Relaxed point defects in BaAl4Sb2O12 (I4/m)

Each is one defect in a periodic cell, named by the atoms that it adds and removes. Nearby atoms may have rearranged, and its site needn't be the most stable one. Unless it was free, the lattice is the bulk crystal's, which may come from another functional.

O in place of one Sb atom (Al24Ba6O73Sb11, charge -2, atomic moments summing to 0.9 μB), loosely relaxed in r2SCAN:
114
Lattice="-9.8801 0 0 0 -9.8801 0 -4.9401 -4.9401 13.1766" pbc="T T T"
Sb -3.486 -1.619 0.001
O -7.879 -1.213 0.007
Al -3.272 -8.395 1.447
Al -1.421 -3.296 1.442
Al -6.686 -1.494 1.383
O -3.284 -10.241 1.522
O -6.545 -9.458 1.545
O -6.452 -6.911 1.475
O -10.212 -6.534 1.507
Al -8.352 -6.538 1.472
O -2.908 -6.493 1.473
O -3.386 -2.93 1.489
O -6.836 -3.33 1.649
O -9.601 -3.152 1.682
Ba -9.828 -10.083 1.812
Ba -4.933 -4.891 2.511
Al -8.312 -3.422 2.792
O -1.976 -8.326 2.909
Al -6.398 -8.233 2.936
O -4.54 -8.187 2.862
O -8.314 -7.864 2.895
Al -1.623 -6.412 2.928
O -8.194 -5.302 2.852
O -1.729 -4.569 2.877
O -5.307 -1.629 2.866
Al -3.474 -1.627 2.938
O -1.621 -1.95 2.973
O -7.88 -1.494 2.951
Sb -6.539 -11.366 4.377
O -3.388 -10.34 4.405
O -6.485 -9.4 4.397
Sb -3.315 -8.399 4.386
O -6.408 -6.903 4.397
O -10.346 -6.494 4.389
Sb -8.396 -6.537 4.375
O -2.955 -6.42 4.408
O -6.882 -3.46 4.443
O -9.404 -3.382 4.409
Sb -11.347 -3.324 4.375
O -3.477 -2.973 4.424
Al -3.462 -11.531 5.835
Al -6.419 -8.241 5.837
O -8.342 -7.878 5.85
Al -11.521 -6.416 5.85
Al -8.226 -3.459 5.819
O -11.431 -11.891 5.883
O -5.313 -11.531 5.936
O -7.869 -11.422 5.881
O -11.876 -8.334 5.879
O -4.557 -8.202 5.919
O -8.22 -5.322 5.923
O -11.546 -4.566 5.923
Ba -4.946 -4.943 6.264
Ba -9.872 -9.89 6.876
O -3.265 -10.269 7.24
O -6.624 -9.499 7.241
O -9.494 -3.275 7.245
Al -6.582 -11.357 7.319
Al -3.304 -8.407 7.332
O -6.513 -6.941 7.291
O -10.271 -6.622 7.25
Al -8.42 -6.589 7.319
O -2.937 -6.491 7.321
O -6.931 -3.408 7.305
Al -11.349 -3.321 7.323
O -3.394 -2.959 7.3
O -4.499 -8.325 8.73
O -8.451 -7.928 8.742
O -11.352 -11.872 8.766
Sb -3.463 -11.506 8.764
O -7.905 -11.371 8.767
O -5.411 -11.44 8.77
O -11.877 -8.425 8.795
Sb -6.446 -8.269 8.783
Sb -11.485 -6.455 8.814
O -8.389 -5.419 8.776
O -11.423 -4.496 8.785
Sb -8.26 -3.475 8.776
Al -11.337 -13.185 10.224
O -13.267 -12.835 10.248
Al -6.573 -11.366 10.227
O -6.595 -6.897 10.187
Al -8.446 -6.589 10.241
O -6.922 -13.286 10.254
O -9.482 -13.136 10.3
O -13.162 -10.268 10.276
O -6.7 -9.518 10.279
Al -13.319 -8.406 10.287
O -12.788 -6.531 10.299
O -10.295 -6.695 10.367
Ba -9.845 -9.884 10.652
O -4.714 -8.089 11.409
Ba -4.916 -5.163 11.355
O -5.292 -11.499 11.628
O -8.248 -5.315 11.639
O -11.486 -4.531 11.614
Al -8.216 -13.346 11.717
O -11.392 -11.882 11.653
Al -13.312 -11.524 11.65
O -7.859 -11.438 11.684
Al -6.411 -8.244 11.718
O -8.342 -7.889 11.69
O -11.982 -8.495 11.799
Al -11.642 -6.394 11.839
O -12.894 -8.855 12.95
O -13.025 -10.278 13.058
O -6.884 -13.335 13.164
Sb -11.335 -13.202 13.169
O -9.383 -13.228 13.168
O -13.309 -12.701 13.162
Sb -6.521 -11.341 13.164
O -6.534 -9.404 13.164
O -6.46 -6.886 13.157
O -10.36 -6.537 13.17

O in place of one Sb atom (Al24Ba6O73Sb11, charge -4, atomic moments summing to 0.9 μB), loosely relaxed in r2SCAN:
114
Lattice="-9.8801 0 0 0 -9.8801 0 -4.9401 -4.9401 13.1766" pbc="T T T"
Sb -6.435 -8.383 -0.001
O -8.419 -7.981 0.004
O -1.541 -1.932 0.004
Sb -3.493 -1.6 0.001
Al -3.29 -8.392 1.449
Al -1.458 -3.285 1.447
Al -6.697 -1.59 1.365
O -3.284 -10.234 1.535
O -6.499 -7.003 1.476
Al -8.395 -6.656 1.498
O -10.254 -6.586 1.531
O -2.935 -6.477 1.473
O -3.388 -2.925 1.495
O -6.529 -9.528 1.587
O -6.839 -3.352 1.675
O -9.663 -3.077 1.732
Ba -9.803 -10.129 1.773
Ba -5.066 -4.85 2.466
Al -8.298 -3.438 2.707
O -8.218 -5.338 2.842
Al -6.399 -8.271 2.942
O -1.988 -8.316 2.905
O -4.543 -8.193 2.874
O -8.337 -7.912 2.938
Al -1.649 -6.403 2.933
O -1.726 -4.557 2.882
O -5.28 -1.617 2.903
O -1.642 -1.918 3.002
Al -3.476 -1.616 2.956
O -7.887 -1.501 2.982
Sb -6.529 -11.38 4.38
O -3.379 -10.328 4.425
O -6.472 -9.406 4.419
Sb -3.309 -8.391 4.392
O -6.408 -6.911 4.386
O -10.345 -6.484 4.384
Sb -8.394 -6.537 4.382
O -2.954 -6.409 4.406
O -9.381 -3.391 4.407
Sb -11.325 -3.305 4.375
O -6.831 -3.47 4.514
O -3.461 -2.964 4.452
Al -6.396 -8.237 5.844
Al -11.509 -6.399 5.843
Al -8.205 -3.449 5.82
O -11.411 -11.87 5.893
Al -3.452 -11.517 5.851
O -7.859 -11.406 5.892
O -11.849 -8.326 5.85
O -4.536 -8.197 5.929
O -8.321 -7.872 5.859
O -8.192 -5.315 5.919
O -11.539 -4.543 5.918
O -5.301 -11.512 5.951
Ba -4.923 -4.912 6.224
Ba -9.864 -9.851 6.939
O -3.252 -10.256 7.249
O -10.239 -6.567 7.21
O -9.481 -3.251 7.24
Al -6.568 -11.338 7.325
O -6.591 -9.482 7.252
O -6.467 -6.929 7.274
Al -8.392 -6.576 7.317
O -2.923 -6.471 7.278
O -6.913 -3.386 7.315
Al -11.341 -3.297 7.326
O -3.384 -2.93 7.313
Al -3.259 -8.392 7.355
O -11.741 -8.416 8.632
O -8.404 -7.908 8.712
O -8.329 -5.384 8.74
O -11.411 -4.468 8.75
O -11.35 -11.849 8.787
Sb -3.454 -11.471 8.791
O -5.404 -11.422 8.785
O -7.891 -11.345 8.766
O -4.436 -8.339 8.77
Sb -6.381 -8.241 8.793
Sb -11.465 -6.447 8.783
Sb -8.251 -3.448 8.776
O -6.606 -6.84 10.147
Al -11.337 -13.213 10.226
O -13.278 -12.857 10.229
Al -6.588 -11.341 10.236
Al -8.423 -6.55 10.209
O -12.812 -6.443 10.187
O -6.93 -13.258 10.261
O -9.483 -13.132 10.296
O -13.165 -10.28 10.343
O -6.65 -9.489 10.294
O -10.219 -6.552 10.268
Al -13.262 -8.393 10.519
Ba -9.99 -9.804 10.677
O -4.764 -7.888 11.406
Ba -4.876 -5.179 11.365
O -11.757 -8.273 11.493
O -5.317 -11.538 11.634
O -8.226 -5.294 11.641
O -11.465 -4.584 11.583
Al -8.231 -13.332 11.722
O -11.437 -11.951 11.691
Al -13.339 -11.636 11.682
O -7.878 -11.415 11.693
Al -6.418 -8.207 11.724
O -8.328 -7.86 11.675
Al -11.627 -6.499 11.794
O -13.378 -9.231 12.869
O -6.917 -13.324 13.172
O -9.408 -13.248 13.175
Sb -6.541 -11.341 13.171
O -13.194 -10.565 13.156
O -6.516 -9.398 13.165
O -10.344 -6.512 13.174
O -12.799 -6.142 13.168

Ba in place of one O atom (Al24Ba7O71Sb12, charge +2), loosely relaxed in r2SCAN:
114
Lattice="-9.8801 0 0 0 -9.8801 0 -4.9401 -4.9401 13.1766" pbc="T T T"
O -1.993 -8.382 0
Sb -6.436 -8.265 -0.001
O -4.488 -8.273 0
O -8.415 -7.698 0
Sb -1.604 -6.421 0
O -1.613 -4.465 0
Sb -8.302 -3.735 0
O -1.487 -1.968 0
O -7.885 -1.659 0
O -5.4 -1.618 0
Sb -3.447 -1.562 0
Al -6.611 -1.563 1.434
O -3.281 -10.24 1.538
O -6.668 -9.505 1.503
Al -3.319 -8.38 1.461
O -6.498 -6.883 1.466
O -10.252 -6.54 1.527
O -2.982 -6.441 1.463
O -6.852 -3.481 1.548
Al -1.476 -3.306 1.467
O -3.427 -2.957 1.463
Al -8.42 -6.655 1.568
O -9.522 -3.251 1.578
Ba -9.896 -9.991 1.869
O -2.026 -8.302 2.894
O -4.595 -8.203 2.855
O -8.345 -7.91 2.937
Al -1.664 -6.408 2.949
O -8.225 -5.337 2.874
O -1.708 -4.568 2.869
Al -8.254 -3.466 2.932
O -1.588 -2.011 2.918
O -5.325 -1.658 2.858
O -7.876 -1.577 2.91
Al -3.481 -1.643 2.939
Al -6.441 -8.276 2.956
Ba -5.003 -4.951 3.214
Sb -6.549 -11.37 4.39
O -3.387 -10.35 4.385
O -6.522 -9.423 4.399
Sb -3.357 -8.406 4.39
O -6.441 -6.927 4.407
Sb -8.428 -6.55 4.425
O -10.371 -6.509 4.395
O -2.991 -6.416 4.405
O -6.925 -3.481 4.424
O -9.423 -3.389 4.399
Sb -11.371 -3.348 4.397
O -3.487 -2.972 4.402
Al -3.481 -11.526 5.832
O -11.454 -11.898 5.86
O -5.329 -11.555 5.928
O -7.884 -11.443 5.858
O -11.906 -8.327 5.854
Al -6.431 -8.255 5.854
O -4.583 -8.214 5.923
O -8.342 -7.882 5.874
Al -11.54 -6.422 5.854
O -8.226 -5.321 5.944
O -11.568 -4.575 5.928
Al -8.257 -3.468 5.852
Ba -9.897 -9.89 6.531
Ba -4.957 -4.95 6.644
O -3.286 -10.261 7.233
O -6.627 -9.515 7.25
O -10.268 -6.615 7.249
Al -6.6 -11.363 7.323
Al -3.317 -8.409 7.325
O -6.513 -6.958 7.317
Al -8.421 -6.586 7.345
O -2.945 -6.503 7.319
O -6.966 -3.387 7.323
Al -11.371 -3.314 7.323
O -9.522 -3.273 7.255
O -3.403 -2.943 7.303
O -11.381 -11.867 8.769
Sb -3.488 -11.49 8.751
O -7.931 -11.356 8.772
O -5.431 -11.45 8.782
O -11.865 -8.422 8.754
Sb -6.432 -8.288 8.781
O -4.484 -8.329 8.778
O -8.427 -7.913 8.776
Sb -11.489 -6.431 8.786
O -8.327 -5.41 8.793
O -11.462 -4.483 8.778
Sb -8.295 -3.466 8.788
Ba -9.943 -9.894 9.968
Al -11.381 -13.216 10.221
O -13.286 -12.851 10.239
Al -6.604 -11.348 10.228
Al -13.195 -8.407 10.245
Al -8.421 -6.583 10.238
O -6.966 -13.242 10.283
O -9.535 -13.143 10.321
O -13.166 -10.278 10.302
O -6.647 -9.509 10.308
O -6.527 -6.95 10.26
O -10.265 -6.598 10.319
O -12.816 -6.517 10.266
Ba -4.956 -5.05 11.309
Al -13.36 -11.596 11.608
O -5.312 -11.48 11.65
O -11.792 -8.421 11.629
O -4.582 -8.19 11.599
O -8.222 -5.3 11.639
Al -8.259 -13.321 11.715
O -11.438 -11.823 11.711
O -7.922 -11.382 11.714
Al -6.416 -8.246 11.71
O -8.367 -7.897 11.714
Al -11.551 -6.504 11.743
O -11.608 -4.566 11.673
Ba -9.814 -9.747 13.173

Ba in place of one O atom (Al24Ba7O71Sb12, charge +4), loosely relaxed in r2SCAN:
114
Lattice="-9.8801 0 0 0 -9.8801 0 -4.9401 -4.9401 13.1766" pbc="T T T"
Sb -6.218 -8.315 0.001
O -1.984 -8.348 0.001
O -4.365 -8.244 0.001
Sb -1.6 -6.378 0
O -8.335 -5.513 0
O -1.55 -4.455 0.001
Sb -8.24 -3.513 0.001
O -1.472 -2.002 0.001
O -7.829 -1.556 0.002
Sb -3.455 -1.606 0.002
O -5.397 -1.509 0.001
O -6.638 -6.984 1.383
Al -6.577 -1.501 1.449
O -3.259 -10.239 1.513
O -6.709 -9.479 1.479
Al -3.221 -8.401 1.478
O -10.203 -6.667 1.49
O -2.893 -6.477 1.494
O -6.922 -3.432 1.485
O -9.475 -3.315 1.514
Al -1.451 -3.283 1.456
O -3.378 -2.924 1.48
Al -8.419 -6.397 1.615
Ba -4.886 -4.928 2.318
O -4.601 -8.188 2.814
O -1.629 -4.57 2.847
O -5.31 -1.616 2.839
O -1.996 -8.326 2.933
Al -6.467 -8.233 2.949
O -8.358 -7.823 2.927
Al -1.622 -6.421 2.941
O -8.205 -5.244 2.947
Al -8.237 -3.404 2.949
O -1.521 -1.991 2.905
Al -3.445 -1.614 2.914
O -7.87 -1.523 2.897
Ba -9.896 -9.887 3.902
Sb -6.516 -11.347 4.388
O -3.344 -10.317 4.365
O -6.559 -9.393 4.385
Sb -3.382 -8.363 4.382
O -6.429 -6.898 4.385
O -10.347 -6.522 4.399
O -2.979 -6.391 4.375
O -6.907 -3.431 4.398
Sb -11.364 -3.344 4.381
O -9.411 -3.296 4.398
O -3.464 -2.947 4.365
Sb -8.399 -6.504 4.454
O -11.419 -11.843 5.847
Al -3.447 -11.486 5.813
Ba -4.955 -4.909 5.824
O -5.304 -11.521 5.92
O -7.895 -11.382 5.858
O -11.881 -8.314 5.852
Al -6.434 -8.235 5.863
O -4.585 -8.184 5.919
O -8.347 -7.883 5.888
Al -11.524 -6.409 5.853
O -11.549 -4.554 5.916
Al -8.25 -3.416 5.858
O -8.208 -5.279 5.957
O -3.267 -10.219 7.222
Al -6.583 -11.349 7.325
Ba -9.893 -9.849 7.339
O -6.608 -9.493 7.262
Al -3.31 -8.355 7.32
O -6.479 -6.902 7.331
O -10.244 -6.581 7.257
O -2.956 -6.441 7.321
O -6.94 -3.376 7.326
Al -11.374 -3.295 7.315
O -9.525 -3.244 7.26
O -3.408 -2.945 7.29
Al -8.388 -6.546 7.365
Sb -3.458 -11.445 8.723
O -11.368 -11.839 8.794
O -5.406 -11.463 8.779
O -7.918 -11.332 8.803
O -11.847 -8.371 8.78
Sb -6.424 -8.282 8.797
O -4.47 -8.236 8.78
O -8.404 -7.887 8.814
Sb -11.455 -6.408 8.79
O -8.284 -5.377 8.813
O -11.5 -4.453 8.793
Sb -8.321 -3.423 8.795
Ba -4.957 -4.947 9.256
O -6.934 -13.268 10.246
Al -11.407 -13.173 10.229
Al -6.561 -11.361 10.237
O -13.145 -10.184 10.231
Al -13.178 -8.343 10.229
O -13.299 -12.764 10.251
O -6.567 -9.509 10.331
O -6.458 -6.928 10.274
O -10.249 -6.555 10.34
Al -8.384 -6.553 10.265
O -12.812 -6.461 10.281
O -9.54 -13.13 10.364
Ba -9.825 -9.867 10.853
Al -13.359 -11.336 11.562
Al -8.162 -13.341 11.7
O -5.263 -11.607 11.686
O -7.833 -11.417 11.683
O -11.863 -8.371 11.692
O -4.534 -8.251 11.664
Al -6.391 -8.224 11.722
O -8.318 -7.863 11.698
Al -11.517 -6.442 11.73
O -8.197 -5.298 11.667
O -11.651 -4.539 11.7
O -11.577 -11.925 11.793
Ba -14.772 -4.925 13.108

Ba in place of one O atom (Al24Ba7O71Sb12, charge -2), loosely relaxed in r2SCAN:
114
Lattice="-9.8801 0 0 0 -9.8801 0 -4.9401 -4.9401 13.1766" pbc="T T T"
O -8.427 -8.037 0.02
O -8.36 -5.528 0.051
Al -2.233 -3.379 1.322
O -3.865 -2.874 1.305
Al -3.304 -8.471 1.387
O -3.374 -10.259 1.515
O -6.456 -7.046 1.458
Al -8.321 -6.756 1.45
O -2.999 -6.724 1.475
O -6.789 -3.37 1.541
Al -6.549 -1.486 1.451
O -6.595 -9.529 1.559
Ba -9.918 -9.893 1.864
O -10.048 -6.671 1.997
Ba -9.801 -4.199 2.204
Ba -4.853 -5.194 2.473
O -2.243 -4.727 2.551
O -1.732 -2.114 2.565
O -4.55 -8.282 2.9
Al -1.751 -6.541 2.894
O -7.78 -5.394 2.934
Al -3.49 -1.611 2.935
O -5.283 -1.493 2.898
O -1.966 -8.431 2.967
Al -6.374 -8.293 2.969
O -8.224 -7.969 2.997
O -7.754 -1.615 2.971
Al -7.457 -3.544 3.2
O -8.839 -3.47 4.335
O -3.286 -10.373 4.415
Sb -3.309 -8.444 4.415
Sb -8.368 -6.583 4.424
O -2.957 -6.465 4.414
O -3.509 -2.909 4.441
Sb -6.421 -11.285 4.468
O -6.483 -9.379 4.456
O -6.359 -6.944 4.464
O -10.337 -6.321 4.451
Sb -11.445 -3.419 4.518
O -6.327 -3.447 4.533
O -7.793 -11.452 5.889
Al -3.422 -11.498 5.894
O -11.84 -8.335 5.88
O -4.533 -8.258 5.948
Al -6.389 -8.215 5.879
O -8.346 -7.894 5.896
Al -11.524 -6.412 5.873
Al -8.141 -3.487 5.921
O -11.436 -11.869 5.964
O -5.245 -11.386 6.019
O -8.114 -5.348 5.964
O -11.748 -4.606 6.141
Ba -4.873 -4.935 6.318
Ba -9.862 -9.908 6.931
O -10.259 -6.604 7.248
O -9.494 -3.278 7.224
Al -6.559 -11.326 7.349
O -3.199 -10.238 7.285
O -6.651 -9.477 7.258
Al -3.274 -8.413 7.336
O -6.471 -6.938 7.316
Al -8.4 -6.588 7.329
O -2.961 -6.544 7.321
O -6.898 -3.393 7.334
Al -11.378 -3.286 7.382
O -3.42 -2.904 7.361
O -7.91 -11.346 8.749
O -4.48 -8.352 8.738
O -8.432 -7.901 8.75
O -8.366 -5.399 8.743
O -11.328 -11.826 8.791
Sb -3.46 -11.457 8.816
O -5.405 -11.364 8.753
O -11.843 -8.391 8.786
Sb -6.427 -8.262 8.787
Sb -11.498 -6.396 8.766
O -11.404 -4.453 8.802
Sb -8.281 -3.454 8.774
O -6.94 -13.294 10.197
Al -11.342 -13.144 10.226
O -13.204 -12.829 10.228
Al -6.574 -11.352 10.206
Al -13.198 -8.372 10.174
O -6.55 -6.882 10.201
Al -8.454 -6.571 10.172
O -12.849 -6.444 10.21
O -9.505 -13.088 10.29
O -13.073 -10.225 10.323
O -6.686 -9.478 10.299
O -10.297 -6.606 10.287
Ba -9.875 -9.886 10.75
O -5.219 -11.64 11.35
Ba -4.971 -4.867 11.261
O -4.64 -8.123 11.412
O -8.321 -5.262 11.493
O -7.855 -11.462 11.636
O -8.41 -7.804 11.629
O -11.546 -4.541 11.561
Al -8.221 -13.312 11.696
O -11.441 -11.895 11.735
Al -13.339 -11.518 11.725
O -11.929 -8.274 11.668
Al -6.474 -8.14 11.674
Al -11.577 -6.365 11.678
Sb -13.33 -8.269 13.044
O -6.95 -13.549 13.104
O -9.433 -13.322 13.121
Sb -6.399 -11.418 13.11
O -6.606 -9.219 13.111
O -6.553 -6.792 13.089
O -10.422 -6.366 13.096
Sb -8.504 -6.396 13.06
O -12.828 -6.257 13.136
Sb -11.365 -13.302 13.154

Ba in place of one O atom (Al24Ba7O71Sb12, charge -4), loosely relaxed in r2SCAN:
114
Lattice="-9.8801 0 0 0 -9.8801 0 -4.9401 -4.9401 13.1766" pbc="T T T"
O -3.837 -2.845 1.308
Al -3.305 -8.467 1.403
O -6.368 -7.057 1.368
Al -2.214 -3.365 1.375
O -6.65 -3.274 1.422
Al -6.495 -1.453 1.415
O -3.319 -10.252 1.511
O -6.539 -9.54 1.504
Al -8.239 -6.719 1.464
O -2.993 -6.718 1.47
Ba -9.876 -9.802 1.874
O -10.062 -6.72 1.992
Ba -9.805 -4.276 2.306
Ba -4.866 -5.215 2.445
O -7.571 -5.298 2.58
O -2.3 -4.702 2.598
O -1.709 -2.1 2.591
O -8.161 -8.04 2.819
O -4.575 -8.345 2.858
Al -1.81 -6.527 2.941
O -7.729 -1.65 2.921
Al -3.467 -1.587 2.949
O -5.252 -1.433 2.888
O -2.028 -8.406 3.009
Al -6.39 -8.296 2.957
Al -7.353 -3.582 3.087
O -8.69 -3.564 4.315
Sb -6.421 -11.317 4.438
O -3.284 -10.359 4.435
O -6.525 -9.412 4.448
Sb -3.409 -8.426 4.432
O -6.323 -6.989 4.439
Sb -8.424 -6.495 4.4
O -10.758 -6.194 4.433
O -6.206 -3.442 4.415
O -3.496 -2.886 4.444
O -3.283 -6.464 4.451
Sb -11.472 -3.461 4.555
O -7.8 -11.483 5.865
Al -3.432 -11.496 5.902
O -11.923 -8.305 5.896
Al -6.453 -8.218 5.866
Al -11.682 -6.385 5.894
O -11.45 -11.861 5.995
O -5.259 -11.389 6.012
O -4.598 -8.346 5.999
O -8.326 -7.907 5.982
Al -8.148 -3.513 5.954
O -7.98 -5.281 6.168
O -11.871 -4.577 6.191
Ba -4.966 -4.97 6.266
Ba -9.871 -9.857 6.935
O -10.294 -6.582 7.233
O -9.511 -3.271 7.237
Al -6.568 -11.324 7.349
O -3.204 -10.243 7.3
O -6.68 -9.5 7.28
Al -8.394 -6.58 7.335
Al -3.315 -8.424 7.354
O -6.443 -6.963 7.361
O -3.028 -6.544 7.373
Al -11.406 -3.27 7.398
O -6.879 -3.33 7.37
O -3.455 -2.895 7.379
O -11.34 -11.83 8.796
Sb -3.475 -11.455 8.824
O -7.933 -11.344 8.77
O -5.416 -11.342 8.765
O -11.846 -8.397 8.793
O -4.485 -8.389 8.781
Sb -6.435 -8.286 8.799
O -8.437 -7.902 8.786
Sb -11.5 -6.405 8.767
O -8.374 -5.402 8.785
O -11.412 -4.459 8.805
Sb -8.284 -3.458 8.781
O -6.933 -13.294 10.198
Al -11.337 -13.144 10.215
O -13.207 -12.847 10.216
Al -6.578 -11.357 10.219
Al -13.195 -8.387 10.21
O -6.528 -6.899 10.215
Al -8.443 -6.58 10.188
O -12.848 -6.459 10.217
O -9.5 -13.1 10.292
O -13.07 -10.241 10.329
O -6.68 -9.483 10.33
O -10.293 -6.619 10.286
Ba -9.858 -9.892 10.719
O -5.212 -11.675 11.335
Ba -4.958 -4.884 11.307
O -4.616 -8.142 11.461
O -8.28 -5.265 11.495
O -11.534 -4.549 11.532
O -7.854 -11.469 11.638
O -8.394 -7.808 11.642
Al -8.197 -13.313 11.695
O -11.413 -11.904 11.693
Al -13.333 -11.553 11.717
O -11.919 -8.286 11.677
Al -6.443 -8.136 11.703
Al -11.568 -6.376 11.672
O -6.917 -13.539 13.111
Sb -11.336 -13.312 13.123
O -9.396 -13.347 13.101
O -13.334 -12.961 13.14
Sb -6.362 -11.426 13.14
Sb -13.281 -8.295 13.115
O -6.519 -6.76 13.074
Sb -8.467 -6.393 13.066
O -12.808 -6.255 13.102
O -10.379 -6.332 13.055
O -13.292 -10.472 13.169
O -6.598 -9.187 13.156

Ba in place of one O atom (Al24Ba7O71Sb12, charge +3, atomic moments summing to 0.6 μB), loosely relaxed in r2SCAN:
114
Lattice="-9.8801 0 0 0 -9.8801 0 -4.9401 -4.9401 13.1766" pbc="T T T"
O -2.023 -8.371 0.021
Sb -6.437 -8.283 0.019
O -4.503 -8.246 0.012
Sb -1.592 -6.403 0.023
O -8.311 -5.483 0.01
O -1.549 -4.468 0.011
Sb -8.26 -3.474 0.02
O -1.488 -1.998 0.016
O -5.412 -1.568 0.011
Sb -3.472 -1.599 0.022
O -7.864 -1.496 0.018
O -3.313 -10.24 1.537
Al -3.3 -8.397 1.466
O -6.569 -6.908 1.492
O -10.201 -6.639 1.518
O -2.903 -6.475 1.496
O -6.94 -3.404 1.491
O -9.488 -3.317 1.538
Al -1.456 -3.28 1.463
O -3.377 -2.929 1.487
Al -6.584 -1.463 1.471
O -6.577 -9.497 1.585
Al -8.39 -6.422 1.607
Ba -4.898 -4.927 2.256
O -2.015 -8.317 2.933
O -4.583 -8.163 2.866
O -8.335 -7.821 2.947
Al -1.623 -6.423 2.944
O -1.634 -4.571 2.863
O -1.543 -2.003 2.922
O -5.307 -1.668 2.872
Al -3.455 -1.622 2.93
O -7.862 -1.538 2.931
Al -6.433 -8.225 2.958
O -8.22 -5.246 2.956
Al -8.239 -3.41 2.959
Ba -9.886 -9.871 3.69
Sb -6.513 -11.348 4.404
O -3.344 -10.324 4.385
O -6.54 -9.393 4.413
Sb -3.364 -8.366 4.396
O -6.42 -6.895 4.422
O -10.342 -6.534 4.409
O -2.962 -6.39 4.401
O -6.91 -3.44 4.42
Sb -11.362 -3.348 4.391
O -9.411 -3.295 4.413
O -3.461 -2.955 4.39
Sb -8.393 -6.509 4.455
Ba -4.94 -4.915 5.687
Al -3.445 -11.493 5.832
O -11.42 -11.852 5.865
O -5.299 -11.529 5.938
O -7.882 -11.392 5.883
O -11.873 -8.319 5.872
Al -6.422 -8.233 5.875
O -4.571 -8.185 5.935
O -8.337 -7.88 5.906
Al -11.514 -6.411 5.86
O -11.532 -4.556 5.93
Al -8.244 -3.423 5.867
O -8.216 -5.284 5.965
O -3.27 -10.227 7.241
Al -6.572 -11.35 7.339
Ba -9.885 -9.864 7.252
O -6.595 -9.491 7.279
Al -3.304 -8.362 7.332
O -6.467 -6.896 7.343
O -10.244 -6.592 7.269
O -2.957 -6.436 7.326
O -6.916 -3.395 7.335
Al -11.36 -3.294 7.324
O -9.505 -3.242 7.273
O -3.411 -2.956 7.304
Al -8.386 -6.553 7.368
Sb -3.453 -11.454 8.747
O -11.365 -11.839 8.786
O -5.401 -11.478 8.792
O -7.894 -11.341 8.809
O -11.856 -8.373 8.79
Sb -6.419 -8.278 8.813
O -4.47 -8.229 8.787
O -8.391 -7.889 8.822
Sb -11.457 -6.407 8.799
O -8.281 -5.386 8.817
O -11.481 -4.452 8.789
Sb -8.292 -3.431 8.809
Ba -4.946 -4.936 9.008
Al -11.377 -13.174 10.246
Al -13.189 -8.34 10.245
O -6.913 -13.293 10.271
O -9.514 -13.12 10.34
O -13.303 -12.797 10.252
Al -6.551 -11.375 10.26
O -13.181 -10.189 10.251
O -6.558 -9.508 10.342
O -6.444 -6.902 10.284
O -10.249 -6.593 10.334
Al -8.385 -6.551 10.276
O -12.84 -6.443 10.27
Ba -9.836 -9.86 10.831
Al -13.319 -11.362 11.601
O -11.551 -4.563 11.625
Al -8.251 -13.324 11.746
O -11.507 -11.857 11.691
O -5.251 -11.623 11.705
O -7.829 -11.421 11.695
O -11.891 -8.338 11.696
Al -6.41 -8.233 11.746
O -4.553 -8.21 11.675
O -8.313 -7.858 11.702
Al -11.513 -6.415 11.738
O -8.209 -5.295 11.679
Ba -4.958 -4.951 12.427
